Relaxed structures: P4/nmm NdSF(001) on Pnma CsPbBr3(010)

9 cells of NdSF(001) on 2 of CsPbBr3(010), with [010] along [101]; the film is strained by +1.1% and −4.8% in the plane and +2.4% along its normal. The learned potential PET-MAD placed the film on the substrate, for up to three pairs of terminations. DFT then relaxed up to 6 Å on each side of the interface, with the rest of the substrate held and the rest of the film rigid, and the same atoms of each slab alone.

The interface (48 Br, 16 Cs, 54 F, 54 Nd, 16 Pb and 54 S atoms), relaxed in r2SCAN+rVV10:
242
Lattice="7.9385 8.429 0 -7.9385 8.429 0 0 0 57.6" pbc="T T F"
Br 3.622 4.257 7.263
Br -7.605 8.458 7.259
Br 0.334 8.458 7.259
Br 3.622 12.686 7.263
Cs -0.029 3.66 7.546
Cs -3.928 7.874 7.546
Cs 4.011 7.874 7.546
Cs -0.029 12.089 7.546
Br -1.514 5.88 9.867
Br -2.453 10.093 9.865
Br 5.485 10.093 9.865
Br -1.514 14.309 9.867
Pb 3.96 4.213 10.186
Pb -7.927 8.424 10.182
Pb 0.011 8.424 10.182
Pb 3.96 12.642 10.186
Br 1.503 2.573 10.655
Br -5.47 6.785 10.655
Br 2.468 6.785 10.655
Br 1.503 11.002 10.655
Br -3.457 4.184 13.217
Cs 0.179 4.796 13.217
Br -0.513 8.398 13.217
Br 7.426 8.398 13.217
Cs -4.148 9.011 13.217
Cs 3.791 9.011 13.217
Br -3.457 12.613 13.217
Cs 0.179 13.225 13.217
Br 1.507 2.561 15.748
Br -5.476 6.776 15.748
Br 2.463 6.776 15.748
Br 1.507 10.99 15.748
Pb 0 0 16.156
Pb -3.969 4.215 16.156
Pb 3.969 4.215 16.156
Pb 0 8.429 16.156
Br -1.507 5.868 16.565
Br -2.463 10.082 16.565
Br 5.476 10.082 16.565
Br -1.507 14.297 16.565
Cs -0.179 3.633 19.096
Br 3.457 4.245 19.096
Cs -3.791 7.847 19.096
Cs 4.148 7.847 19.096
Br -7.426 8.46 19.096
Br 0.513 8.46 19.096
Cs -0.179 12.062 19.096
Br 3.457 12.674 19.096
Br -1.507 5.868 21.627
Br -2.463 10.082 21.627
Br 5.476 10.082 21.627
Br -1.507 14.297 21.627
Pb 0 0 22.035
Pb -3.969 4.215 22.035
Pb 3.969 4.215 22.035
Pb 0 8.429 22.035
Br 1.507 2.561 22.443
Br -5.476 6.776 22.443
Br 2.463 6.776 22.443
Br 1.507 10.99 22.443
Br -0.423 8.431 24.94
Cs -3.95 9.121 24.876
Br 4.235 12.16 24.938
Cs 0.339 13.375 24.919
Cs -0.16 4.605 24.967
Cs 4.059 8.424 25.061
Br 7.635 8.543 25.12
Br -3.279 12.868 25.135
Br 1.916 2.509 27.093
Br 1.823 6.391 27.299
Br -5.346 6.959 27.326
Pb 0.491 9.281 27.877
Pb 3.616 12.486 27.914
Pb 3.856 4.543 27.959
Pb -7.579 8.546 28.049
Br 6.007 6.673 28.183
Br 0.544 12.193 28.32
Br -1.546 3.868 28.408
Br -2.286 9.583 28.365
Br 3.552 9.594 28.401
S 3.349 6.626 30.702
S -1.911 6.708 30.675
S 0.722 9.429 30.676
S -4.68 9.518 30.737
S 6.145 9.489 30.696
S -2.015 12.337 30.702
S 3.382 12.39 30.719
S 0.773 15.204 30.664
S 0.857 3.889 30.755
Nd -1.836 3.902 31.524
Nd -1.987 9.502 31.524
Nd 3.439 9.486 31.548
Nd 0.677 12.334 31.55
Nd 6.024 6.701 31.563
Nd -4.541 6.735 31.705
Nd 0.725 6.667 31.713
Nd 0.74 1.096 31.837
Nd 3.38 3.89 31.835
F -3.227 5.291 33.238
F -0.592 5.286 33.249
F -3.231 8.12 33.246
F -0.593 8.118 33.236
F 2.07 8.127 33.219
F 4.706 8.114 33.202
F -0.584 10.914 33.176
F 2.053 10.91 33.157
F 4.706 10.911 33.18
F -0.58 13.72 33.193
F 2.042 13.713 33.215
F -0.602 2.528 33.28
F 2.052 5.324 33.326
F 4.726 5.332 33.292
F -5.873 8.076 33.314
F 7.339 8.066 33.284
F -3.218 10.874 33.276
F 2.062 2.487 33.359
Nd -1.91 6.702 34.834
Nd 0.732 9.52 34.804
Nd 6.021 9.514 34.832
Nd -1.901 12.316 34.832
Nd 3.387 12.31 34.798
Nd 0.725 3.903 34.89
Nd 3.392 6.725 34.855
Nd -4.544 9.5 34.89
Nd 0.728 15.107 34.857
S 0.737 1.082 35.75
S -1.91 3.892 35.75
S 3.383 3.892 35.75
S -4.556 6.701 35.75
S 0.737 6.701 35.75
S 6.029 6.701 35.75
S -1.91 9.511 35.75
S 3.383 9.511 35.75
S 0.736 12.321 35.75
S 0.737 3.891 37.792
S -1.909 6.701 37.792
S 3.383 6.701 37.792
S -4.556 9.511 37.792
S 0.737 9.511 37.792
S 6.029 9.511 37.792
S -1.909 12.32 37.792
S 3.383 12.32 37.792
S 0.737 15.13 37.792
Nd 0.736 1.082 38.701
Nd -1.911 3.891 38.701
Nd 3.382 3.891 38.701
Nd -4.557 6.701 38.701
Nd 0.736 6.701 38.701
Nd 6.028 6.701 38.701
Nd -1.911 9.511 38.701
Nd 3.382 9.511 38.701
Nd 0.736 12.32 38.701
F -0.587 2.487 40.304
F 2.059 2.486 40.302
F -3.233 5.297 40.304
F -0.587 5.296 40.302
F 2.059 5.297 40.304
F 4.705 5.296 40.302
F -5.88 8.106 40.304
F -3.233 8.105 40.302
F -0.587 8.106 40.304
F 2.059 8.105 40.302
F 4.705 8.106 40.304
F 7.351 8.105 40.302
F -3.233 10.916 40.304
F -0.587 10.915 40.302
F 2.059 10.916 40.304
F 4.705 10.915 40.302
F -0.587 13.726 40.304
F 2.059 13.725 40.302
Nd 0.736 3.892 41.906
Nd -1.91 6.702 41.906
Nd 3.382 6.702 41.906
Nd -4.556 9.512 41.906
Nd 0.736 9.512 41.906
Nd 6.028 9.512 41.906
Nd -1.91 12.321 41.906
Nd 3.382 12.321 41.906
Nd 0.736 15.131 41.906
S 0.737 1.082 42.814
S -1.91 3.892 42.814
S 3.383 3.892 42.814
S -4.556 6.701 42.814
S 0.737 6.701 42.814
S 6.029 6.701 42.814
S -1.91 9.511 42.814
S 3.383 9.511 42.814
S 0.736 12.321 42.814
S 0.737 3.891 44.855
S -1.909 6.701 44.855
S 3.383 6.701 44.855
S -4.556 9.511 44.855
S 0.737 9.511 44.855
S 6.029 9.511 44.855
S -1.909 12.32 44.855
S 3.383 12.32 44.855
S 0.737 15.13 44.855
Nd 0.736 1.08 45.809
Nd -1.91 3.889 45.809
Nd 3.382 3.889 45.809
Nd -4.556 6.699 45.809
Nd 0.736 6.699 45.809
Nd 6.028 6.699 45.809
Nd -1.91 9.509 45.809
Nd 3.382 9.509 45.809
Nd 0.736 12.318 45.809
F -0.582 2.483 47.47
F 2.063 2.483 47.47
F -3.228 5.293 47.47
F -0.583 5.293 47.47
F 2.064 5.293 47.47
F 4.709 5.293 47.47
F -5.875 8.103 47.47
F -3.23 8.103 47.47
F -0.582 8.103 47.47
F 2.063 8.103 47.47
F 4.71 8.103 47.47
F 7.355 8.103 47.47
F -3.228 10.912 47.47
F -0.583 10.912 47.47
F 2.064 10.912 47.47
F 4.709 10.912 47.47
F -0.582 13.722 47.47
F 2.063 13.722 47.47
Nd 0.738 3.887 49.15
Nd -1.908 6.697 49.15
Nd 3.384 6.697 49.15
Nd -4.554 9.507 49.15
Nd 0.738 9.507 49.15
Nd 6.03 9.507 49.15
Nd -1.908 12.316 49.15
Nd 3.384 12.316 49.15
Nd 0.738 15.126 49.15
S 0.74 1.082 50.164
S -1.906 3.891 50.164
S 3.387 3.891 50.164
S -4.552 6.701 50.164
S 0.74 6.701 50.164
S 6.033 6.701 50.164
S -1.906 9.511 50.164
S 3.387 9.511 50.164
S 0.74 12.32 50.164

The strained slab of P4/nmm NdSF(001) alone (54 F, 54 Nd and 54 S atoms), relaxed in r2SCAN+rVV10:
162
Lattice="7.9385 8.429 0 -7.9385 8.429 0 0 0 33.6" pbc="T T F"
S 0.737 3.896 7.149
S -1.909 6.706 7.149
S 3.383 6.706 7.149
S -4.555 9.515 7.149
S 0.737 9.515 7.149
S 6.03 9.515 7.149
S -1.909 12.325 7.149
S 3.383 12.325 7.149
S 0.737 15.135 7.149
Nd 0.737 1.086 8.141
Nd -1.909 3.896 8.141
Nd 3.383 3.896 8.141
Nd -4.555 6.705 8.141
Nd 0.737 6.705 8.141
Nd 6.03 6.705 8.141
Nd -1.909 9.515 8.141
Nd 3.383 9.515 8.141
Nd 0.737 12.325 8.141
F -0.587 2.49 9.742
F 2.062 2.49 9.742
F -3.233 5.3 9.742
F -0.585 5.3 9.741
F 2.06 5.3 9.742
F 4.708 5.3 9.741
F -5.879 8.109 9.742
F -3.231 8.109 9.741
F -0.587 8.109 9.742
F 2.062 8.109 9.742
F 4.706 8.109 9.742
F 7.354 8.109 9.741
F -3.233 10.919 9.742
F -0.585 10.919 9.741
F 2.06 10.919 9.742
F 4.708 10.919 9.741
F -0.587 13.729 9.742
F 2.062 13.729 9.742
Nd 0.737 3.894 11.337
Nd -1.909 6.704 11.337
Nd 3.384 6.704 11.337
Nd -4.555 9.514 11.337
Nd 0.737 9.514 11.337
Nd 6.03 9.514 11.337
Nd -1.909 12.323 11.337
Nd 3.384 12.323 11.337
Nd 0.737 15.133 11.337
S 0.737 1.084 12.248
S -1.909 3.894 12.248
S 3.384 3.894 12.248
S -4.555 6.704 12.248
S 0.737 6.704 12.248
S 6.03 6.704 12.248
S -1.909 9.513 12.248
S 3.383 9.513 12.248
S 0.737 12.323 12.248
S 0.738 3.894 14.29
S -1.909 6.703 14.29
S 3.384 6.703 14.29
S -4.555 9.513 14.29
S 0.738 9.513 14.29
S 6.03 9.513 14.29
S -1.909 12.323 14.29
S 3.384 12.323 14.29
S 0.738 15.132 14.29
Nd 0.736 1.084 15.198
Nd -1.91 3.894 15.198
Nd 3.382 3.894 15.198
Nd -4.556 6.703 15.198
Nd 0.736 6.703 15.198
Nd 6.029 6.703 15.198
Nd -1.91 9.513 15.198
Nd 3.383 9.513 15.198
Nd 0.736 12.323 15.198
F -0.586 2.49 16.802
F 2.06 2.488 16.8
F -3.233 5.299 16.802
F -0.586 5.298 16.8
F 2.06 5.299 16.802
F 4.706 5.298 16.8
F -5.879 8.109 16.802
F -3.232 8.108 16.8
F -0.586 8.109 16.802
F 2.06 8.108 16.8
F 4.706 8.109 16.802
F 7.352 8.108 16.8
F -3.233 10.918 16.802
F -0.586 10.917 16.8
F 2.06 10.918 16.802
F 4.706 10.917 16.8
F -0.586 13.728 16.802
F 2.06 13.727 16.8
Nd 0.737 3.895 18.404
Nd -1.909 6.704 18.404
Nd 3.383 6.704 18.404
Nd -4.556 9.514 18.404
Nd 0.737 9.514 18.404
Nd 6.029 9.514 18.404
Nd -1.909 12.324 18.404
Nd 3.383 12.324 18.404
Nd 0.737 15.133 18.404
S 0.737 1.084 19.312
S -1.909 3.894 19.312
S 3.384 3.894 19.312
S -4.555 6.704 19.312
S 0.737 6.704 19.312
S 6.03 6.704 19.312
S -1.909 9.513 19.312
S 3.383 9.513 19.312
S 0.737 12.323 19.312
S 0.738 3.894 21.354
S -1.909 6.703 21.354
S 3.384 6.703 21.354
S -4.555 9.513 21.354
S 0.738 9.513 21.354
S 6.03 9.513 21.354
S -1.909 12.323 21.354
S 3.384 12.323 21.354
S 0.738 15.132 21.354
Nd 0.737 1.082 22.307
Nd -1.91 3.892 22.307
Nd 3.383 3.892 22.307
Nd -4.556 6.701 22.307
Nd 0.737 6.701 22.307
Nd 6.029 6.701 22.307
Nd -1.91 9.511 22.307
Nd 3.383 9.511 22.307
Nd 0.737 12.321 22.307
F -0.581 2.486 23.968
F 2.064 2.486 23.968
F -3.228 5.295 23.968
F -0.583 5.295 23.968
F 2.065 5.295 23.968
F 4.71 5.295 23.968
F -5.874 8.105 23.968
F -3.229 8.105 23.968
F -0.581 8.105 23.968
F 2.064 8.105 23.968
F 4.711 8.105 23.968
F 7.356 8.105 23.968
F -3.227 10.915 23.968
F -0.583 10.915 23.968
F 2.065 10.915 23.968
F 4.71 10.915 23.968
F -0.581 13.724 23.968
F 2.064 13.724 23.968
Nd 0.739 3.89 25.648
Nd -1.907 6.699 25.648
Nd 3.385 6.699 25.648
Nd -4.554 9.509 25.648
Nd 0.739 9.509 25.648
Nd 6.031 9.509 25.648
Nd -1.907 12.319 25.648
Nd 3.385 12.319 25.648
Nd 0.739 15.128 25.648
S 0.741 1.084 26.662
S -1.905 3.894 26.662
S 3.387 3.894 26.662
S -4.551 6.703 26.662
S 0.741 6.703 26.662
S 6.034 6.703 26.662
S -1.905 9.513 26.662
S 3.387 9.513 26.662
S 0.741 12.323 26.662

The interface (48 Br, 16 Cs, 54 F, 54 Nd, 16 Pb and 54 S atoms), relaxed in r2SCAN+rVV10:
242
Lattice="7.9385 8.429 0 -7.9385 8.429 0 0 0 57.6" pbc="T T F"
Br 1.505 2.503 7.01
Br -5.462 6.724 7.01
Br 2.477 6.724 7.01
Br 1.505 10.932 7.01
Pb 0.044 8.354 7.232
Pb -4.011 12.571 7.232
Pb 3.928 12.571 7.232
Pb 0.044 16.783 7.232
Br -1.63 5.936 7.798
Br -2.333 10.151 7.791
Br 5.606 10.151 7.791
Br -1.63 14.365 7.798
Cs -0.17 3.653 10.109
Br 3.457 4.221 10.062
Cs -3.786 7.87 10.108
Cs 4.153 7.87 10.108
Br -7.423 8.433 10.058
Br 0.515 8.433 10.058
Cs -0.171 12.082 10.109
Br 3.457 12.65 10.062
Br -1.507 5.868 12.655
Br -2.463 10.082 12.655
Br 5.476 10.082 12.655
Br -1.507 14.297 12.655
Pb 0 0 13.063
Pb -3.969 4.215 13.063
Pb 3.969 4.215 13.063
Pb 0 8.429 13.063
Br 1.507 2.561 13.471
Br -5.476 6.776 13.471
Br 2.463 6.776 13.471
Br 1.507 10.99 13.471
Br -3.457 4.184 16.002
Cs 0.179 4.796 16.002
Br -0.513 8.398 16.002
Br 7.426 8.398 16.002
Cs -4.148 9.011 16.002
Cs 3.791 9.011 16.002
Br -3.457 12.613 16.002
Cs 0.179 13.225 16.002
Br 1.507 2.561 18.533
Br -5.476 6.776 18.533
Br 2.463 6.776 18.533
Br 1.507 10.99 18.533
Pb 0 0 18.941
Pb -3.969 4.215 18.941
Pb 3.969 4.215 18.941
Pb 0 8.429 18.941
Br -1.507 5.868 19.35
Br -2.463 10.082 19.35
Br 5.476 10.082 19.35
Br -1.507 14.297 19.35
Cs -0.179 3.633 21.881
Br 3.457 4.245 21.881
Cs -3.791 7.847 21.881
Cs 4.148 7.847 21.881
Br -7.426 8.46 21.881
Br 0.513 8.46 21.881
Cs -0.179 12.062 21.881
Br 3.457 12.674 21.881
Br 5.535 10.14 24.393
Br -1.544 14.353 24.414
Br -1.653 5.86 24.49
Br -2.474 10.092 24.52
Br 2.253 6.579 24.814
Pb 3.977 4.259 24.892
Pb -0.069 8.385 24.854
Pb 7.924 8.437 24.985
Pb 3.888 12.573 24.97
Br 1.438 10.942 25.076
Br 1.611 2.464 25.337
Br -5.5 6.76 25.497
Cs 3.757 8.589 27.263
Cs -0.136 4.589 27.532
Cs 0.052 13.175 27.534
Cs -3.896 9.182 27.68
Br 4.222 4.703 27.829
Br -0.009 8.28 27.78
Br 7.284 8.41 27.915
Br 4.146 12.119 27.937
S 3.976 8.555 30.827
S -1.251 2.976 30.859
S 1.318 5.737 30.866
S -3.945 5.817 30.927
S -6.519 8.566 30.924
S -3.948 11.309 30.94
S 1.305 11.39 30.852
S -1.264 14.152 30.879
S -1.359 8.574 30.977
Nd 3.996 11.391 31.75
Nd 3.995 5.741 31.799
Nd 1.33 8.566 31.835
Nd 6.659 8.564 31.754
Nd 1.354 2.936 31.928
Nd -1.309 5.761 31.925
Nd -1.306 11.366 31.928
Nd 1.358 14.189 31.929
Nd -3.946 8.56 32.015
F 2.672 7.158 33.433
F 5.316 7.164 33.418
F 2.673 9.972 33.422
F 5.315 9.967 33.406
F 0.01 1.525 33.46
F -2.631 4.326 33.456
F 0.025 4.351 33.492
F 2.676 4.369 33.465
F -5.28 7.141 33.533
F -2.615 7.137 33.537
F 0.036 7.163 33.476
F -5.281 9.982 33.535
F -2.617 9.988 33.541
F 0.038 9.966 33.48
F -2.631 12.798 33.467
F 0.027 12.777 33.494
F 2.679 12.754 33.456
F 0.012 15.602 33.46
Nd 3.997 8.567 35.019
Nd -1.307 2.931 35.053
Nd -3.945 5.732 35.089
Nd 1.352 5.761 35.07
Nd -6.602 8.563 35.089
Nd -1.294 8.564 35.093
Nd -3.946 11.389 35.093
Nd 1.354 11.366 35.066
Nd -1.305 14.195 35.059
S 1.347 2.944 35.976
S -1.3 5.754 35.976
S 3.993 5.754 35.976
S -3.946 8.563 35.976
S 1.347 8.563 35.976
S 6.639 8.563 35.976
S -1.3 11.373 35.976
S 3.993 11.373 35.976
S 1.346 14.183 35.976
S -1.3 2.943 38.018
S -3.946 5.753 38.018
S 1.347 5.753 38.018
S -6.592 8.563 38.018
S -1.3 8.563 38.018
S 3.993 8.563 38.018
S -3.946 11.373 38.018
S 1.347 11.373 38.018
S -1.3 14.182 38.018
Nd 1.345 2.944 38.927
Nd -1.301 5.753 38.927
Nd 3.992 5.753 38.927
Nd -3.947 8.563 38.927
Nd 1.346 8.563 38.927
Nd 6.638 8.563 38.927
Nd -1.301 11.372 38.927
Nd 3.992 11.373 38.927
Nd 1.345 14.182 38.927
F 0.023 1.538 40.529
F -2.623 4.348 40.529
F 0.023 4.349 40.53
F 2.669 4.348 40.529
F -5.269 7.157 40.529
F -2.623 7.159 40.53
F 0.023 7.157 40.529
F 2.669 7.159 40.53
F 5.315 7.157 40.529
F -5.27 9.968 40.53
F -2.623 9.967 40.529
F 0.023 9.968 40.53
F 2.669 9.967 40.529
F 5.315 9.968 40.53
F -2.623 12.778 40.53
F 0.023 12.777 40.529
F 2.669 12.778 40.53
F 0.023 15.588 40.53
Nd -1.3 2.945 42.132
Nd -3.946 5.754 42.132
Nd 1.346 5.754 42.132
Nd -6.593 8.564 42.132
Nd -1.3 8.564 42.132
Nd 3.992 8.564 42.132
Nd -3.946 11.374 42.132
Nd 1.346 11.374 42.132
Nd -1.3 14.183 42.132
S 1.347 2.944 43.04
S -1.3 5.754 43.04
S 3.993 5.754 43.04
S -3.946 8.563 43.04
S 1.347 8.563 43.04
S 6.639 8.563 43.04
S -1.3 11.373 43.04
S 3.993 11.373 43.04
S 1.346 14.183 43.04
S -1.3 2.943 45.082
S -3.946 5.753 45.082
S 1.347 5.753 45.082
S -6.592 8.563 45.082
S -1.3 8.563 45.082
S 3.993 8.563 45.082
S -3.946 11.373 45.082
S 1.347 11.373 45.082
S -1.3 14.182 45.082
Nd 1.346 2.942 46.035
Nd -1.3 5.751 46.035
Nd 3.992 5.751 46.035
Nd -3.947 8.561 46.035
Nd 1.346 8.561 46.035
Nd 6.638 8.561 46.035
Nd -1.3 11.37 46.035
Nd 3.992 11.37 46.035
Nd 1.346 14.18 46.035
F 0.027 1.536 47.696
F -2.62 4.345 47.696
F 0.028 4.345 47.697
F 2.673 4.345 47.696
F -5.266 7.155 47.696
F -2.618 7.155 47.697
F 0.027 7.155 47.696
F 2.674 7.155 47.697
F 5.319 7.155 47.696
F -5.265 9.964 47.697
F -2.62 9.964 47.696
F 0.028 9.964 47.697
F 2.673 9.964 47.696
F 5.32 9.964 47.697
F -2.618 12.774 47.697
F 0.027 12.774 47.696
F 2.674 12.774 47.697
F 0.028 15.584 47.697
Nd -1.298 2.939 49.376
Nd -3.944 5.749 49.376
Nd 1.348 5.749 49.376
Nd -6.591 8.559 49.376
Nd -1.298 8.559 49.376
Nd 3.994 8.559 49.376
Nd -3.944 11.368 49.376
Nd 1.348 11.368 49.376
Nd -1.298 14.178 49.376
S 1.35 2.943 50.39
S -1.296 5.753 50.39
S 3.997 5.753 50.39
S -3.942 8.563 50.39
S 1.35 8.563 50.39
S 6.643 8.563 50.39
S -1.296 11.372 50.39
S 3.997 11.373 50.39
S 1.35 14.182 50.39
